Relaxed crystal structures

B2CN2 (Cm), relaxed in r2SCAN+rVV10:
{"group": "Cm", "cell": {"a": 10.917, "b": 6.611, "c": 2.487, "beta": 96.61}, "sites": [["C", "2a", 0, 0, 0], ["C", "2a", 0.0635, 0, 0.5317], ["B", "2a", 0.2049, 0, 0.6023], ["N", "2a", 0.2725, 0, 0.1363], ["B", "2a", 0.4054, 0, 0.2024], ["N", "2a", 0.4723, 0, 0.7362], ["B", "2a", 0.6049, 0, 0.8017], ["N", "2a", 0.6723, 0, 0.3356], ["B", "2a", 0.8042, 0, 0.4012], ["N", "2a", 0.8716, 0, 0.9351]]}

K3PdC2F (P4/mmm), relaxed in r2SCAN+rVV10:
{"group": "P4/mmm", "cell": {"a": 5.536, "c": 5.204}, "sites": [["Pd", "1a", 0, 0, 0], ["C", "2g", 0, 0, 0.379], ["F", "1d", 0.5, 0.5, 0.5], ["K", "1c", 0.5, 0.5, 0], ["K", "2e", 0, 0.5, 0.5]]}

K2PdC2 (Immm), relaxed in r2SCAN:
{"group": "Immm", "cell": {"a": 4.86, "b": 9.61, "c": 5.223}, "sites": [["Pd", "2a", 0, 0, 0], ["C", "4i", 0, 0, 0.3791], ["K", "4g", 0, 0.3282, 0]]}

Rb3PdC2F (P4/mmm), relaxed in r2SCAN+rVV10:
{"group": "P4/mmm", "cell": {"a": 5.86, "c": 5.244}, "sites": [["Pd", "1a", 0, 0, 0], ["C", "2g", 0, 0, 0.3797], ["F", "1d", 0.5, 0.5, 0.5], ["Rb", "1c", 0.5, 0.5, 0], ["Rb", "2e", 0, 0.5, 0.5]]}

Rb3PdC2F (Amm2), relaxed in r2SCAN+rVV10:
{"group": "Amm2", "cell": {"a": 5.229, "b": 8.345, "c": 8.299}, "sites": [["Pd", "2a", 0, 0, 0], ["C", "4c", 0.3794, 0, 0.0026], ["F", "2b", 0.5, 0, 0.4788], ["Rb", "2a", 0, 0, 0.414], ["Rb", "4e", 0.5, 0.2725, 0.2275]]}

BCN (Imm2), relaxed in r2SCAN+rVV10:
{"group": "Imm2", "cell": {"a": 2.48, "b": 6.968, "c": 12.981}, "sites": [["C", "2a", 0, 0, 0], ["C", "2b", 0.5, 0, 0.0534], ["C", "2b", 0.5, 0, 0.1644], ["C", "2a", 0, 0, 0.2182], ["B", "2a", 0, 0, 0.3363], ["N", "2b", 0.5, 0, 0.3931], ["B", "2b", 0.5, 0, 0.5041], ["N", "2a", 0, 0, 0.5603], ["B", "2a", 0, 0, 0.6708], ["N", "2b", 0.5, 0, 0.7272], ["B", "2b", 0.5, 0, 0.8368], ["N", "2a", 0, 0, 0.8935]]}

BCN (Amm2), relaxed in r2SCAN:
{"group": "Amm2", "cell": {"a": 2.482, "b": 6.909, "c": 12.981}, "sites": [["C", "2a", 0, 0, 0], ["C", "2b", 0.5, 0, 0.0534], ["C", "2b", 0.5, 0, 0.1643], ["C", "2a", 0, 0, 0.2181], ["B", "2a", 0, 0, 0.3363], ["N", "2b", 0.5, 0, 0.3931], ["B", "2b", 0.5, 0, 0.5042], ["N", "2a", 0, 0, 0.5604], ["B", "2a", 0, 0, 0.671], ["N", "2b", 0.5, 0, 0.7273], ["B", "2b", 0.5, 0, 0.8369], ["N", "2a", 0, 0, 0.8936]]}
